Relaxed crystal structures

KCrF4 (Cmc21), relaxed in PBE:
{"group": "Cmc2_1", "cell": {"a": 3.929, "b": 15.79, "c": 5.949}, "sites": [["K", "4a", 0, 0.1705, 0], ["Cr", "4a", 0, 0.42, 0.0336], ["F", "4a", 0, 0.0763, 0.5405], ["F", "4a", 0, 0.3214, 0.2099], ["F", "4a", 0, 0.3513, 0.78], ["F", "4a", 0, 0.4809, 0.331]]}

KFeF4 (Cmc21), relaxed in PBE:
{"group": "Cmc2_1", "cell": {"a": 4.002, "b": 15.841, "c": 5.992}, "sites": [["K", "4a", 0, 0.1709, 0], ["Fe", "4a", 0, 0.4184, 0.0303], ["F", "4a", 0, 0.0739, 0.543], ["F", "4a", 0, 0.3208, 0.2161], ["F", "4a", 0, 0.3461, 0.7804], ["F", "4a", 0, 0.4833, 0.3259]]}

SrMnF4 (Cmc21), relaxed in PBE:
{"group": "Cmc2_1", "cell": {"a": 4.109, "b": 15.497, "c": 5.757}, "sites": [["Sr", "4a", 0, 0.1716, 0], ["Mn", "4a", 0, 0.418, 0.0565], ["F", "4a", 0, 0.0942, 0.5988], ["F", "4a", 0, 0.2954, 0.2655], ["F", "4a", 0, 0.3312, 0.7728], ["F", "4a", 0, 0.4594, 0.4193]]}

PbMnF4 (Cmc21), relaxed in PBE:
{"group": "Cmc2_1", "cell": {"a": 4.206, "b": 15.558, "c": 5.759}, "sites": [["Pb", "4a", 0, 0.1745, 0], ["Mn", "4a", 0, 0.4178, 0.0564], ["F", "4a", 0, 0.0984, 0.5858], ["F", "4a", 0, 0.2968, 0.2723], ["F", "4a", 0, 0.3206, 0.7903], ["F", "4a", 0, 0.4642, 0.4042]]}

CaMnF4 (Cmc21), relaxed in PBE:
{"group": "Cmc2_1", "cell": {"a": 3.992, "b": 15.901, "c": 5.465}, "sites": [["Ca", "4a", 0, 0.1885, 0], ["Mn", "4a", 0, 0.4192, 0.0644], ["F", "4a", 0, 0.1082, 0.6268], ["F", "4a", 0, 0.2913, 0.2894], ["F", "4a", 0, 0.3269, 0.7764], ["F", "4a", 0, 0.4619, 0.4322]]}

CsFeF4 (Cmcm), relaxed in PBE:
{"group": "Cmcm", "cell": {"a": 4.044, "b": 16.295, "c": 7.654}, "sites": [["Cs", "4c", 0, 0.1537, 0.25], ["Fe", "4c", 0, 0.4017, 0.25], ["F", "4c", 0, 0.5148, 0.25], ["F", "4c", 0, 0.9031, 0.25], ["F", "8f", 0, 0.3368, 0.051]]}

MgMnF4 (Cmc21), relaxed in PBE:
{"group": "Cmc2_1", "cell": {"a": 3.36, "b": 18.657, "c": 5.117}, "sites": [["Mn", "4a", 0, 0.1859, 0], ["Mg", "4a", 0, 0.428, 0.0217], ["F", "4a", 0, 0.1188, 0.6381], ["F", "4a", 0, 0.2651, 0.3034], ["F", "4a", 0, 0.3622, 0.6971], ["F", "4a", 0, 0.4881, 0.3214]]}
